Relaxed surfaces of Ti4N5 (C2/m)

Miller indices refer to the conventional cell with roughly a = 9.8 Å, b = 3.0 Å, c = 7.3 Å, beta = 119.5°. A slab's termination, or an adsorbate's site, needn't be the most stable one. Unless it was free, the lattice is the bulk crystal's, which may come from another functional.

A (201) slab (20 N and 16 Ti atoms), relaxed in r2SCAN:
36
Lattice="2.9609 0 0 1.4805 10.8712 0 0 0 25.5686" pbc="T T F"
N 2.961 0.875 7.35
Ti 2.961 10.557 7.806
N 1.48 9.006 7.885
Ti 2.961 7.74 8.393
N 1.48 6.209 8.472
Ti 2.961 4.805 8.806
Ti 2.961 1.831 8.95
N 1.48 3.365 8.907
N 1.48 0.537 9.511
N 2.961 7.904 10.272
N 2.961 5.088 10.713
Ti 1.48 6.589 10.752
Ti 1.48 3.625 11.164
N 2.961 2.197 11.31
Ti 1.48 0.698 11.466
N 1.48 10.179 11.91
Ti 2.961 8.752 12.062
N 1.48 7.357 12.504
N 1.48 3.928 13.065
Ti 2.961 2.533 13.507
N 1.48 1.106 13.658
Ti 1.48 10.587 14.103
N 2.961 9.088 14.259
Ti 1.48 7.66 14.405
Ti 1.48 4.696 14.816
N 2.961 6.197 14.856
N 2.961 3.381 15.297
N 1.48 10.748 16.058
Ti 2.961 9.454 16.619
N 1.48 7.92 16.662
Ti 2.961 6.48 16.763
N 1.48 5.076 17.097
Ti 2.961 3.545 17.176
N 1.48 2.279 17.683
Ti 2.961 0.728 17.762
N 2.961 10.41 18.219

A (101) slab (25 N and 20 Ti atoms), relaxed in r2SCAN:
45
Lattice="2.9609 0 0 0 15.1738 0 0 0 23.3517" pbc="T T F"
N 1.48 1.42 7.513
N 1.48 8.146 7.496
Ti 0 9.34 7.549
N 1.48 10.92 7.459
N 1.48 4.182 7.571
Ti 0 12.318 7.628
N 1.48 13.761 7.576
Ti 0 0.118 7.782
Ti 0 2.964 7.767
Ti 1.48 4.804 9.349
Ti 1.48 7.692 9.381
N 0 9.257 9.547
N 0 3.413 9.632
N 0 6.269 9.552
N 0 12.246 9.572
Ti 1.48 10.771 9.73
N 0 15.121 9.659
Ti 1.48 13.715 9.851
Ti 0 0.367 11.603
Ti 0 3.261 11.562
N 1.48 7.71 11.586
N 1.48 10.587 11.631
N 1.48 4.755 11.676
Ti 0 9.143 11.749
N 1.48 14.097 11.721
N 1.48 1.8 11.766
Ti 0 6.248 11.789
Ti 1.48 10.968 13.5
Ti 1.48 13.913 13.621
N 0 6.097 13.72
N 0 9.563 13.693
N 0 0.253 13.805
N 0 3.24 13.8
N 0 12.438 13.78
Ti 1.48 1.818 13.971
Ti 1.48 4.706 14.003
Ti 0 6.546 15.585
Ti 0 9.391 15.569
Ti 0 12.366 15.724
Ti 0 0.17 15.803
N 1.48 5.327 15.78
N 1.48 8.09 15.839
N 1.48 10.923 15.775
N 1.48 1.364 15.856
N 1.48 13.763 15.893

A (001) slab (10 N and 8 Ti atoms), relaxed in r2SCAN:
18
Lattice="2.9609 0 0 -1.4805 4.9546 0 0 0 25.8927" pbc="T T F"
N 0 2.782 7.432
Ti 1.48 3.848 7.979
N 1.48 0.325 8.55
Ti 0 1.632 8.983
N 1.48 3.006 9.77
Ti 0 4.361 10.592
N 0 0.77 11.003
Ti 1.48 1.998 11.772
N 0 3.363 12.223
N 1.48 1.592 13.669
Ti 0 2.956 14.121
N 1.48 4.184 14.89
Ti 1.48 0.594 15.301
N 0 1.949 16.123
Ti 1.48 3.323 16.909
N 0 4.629 17.342
Ti 0 1.106 17.914
N 1.48 2.172 18.461
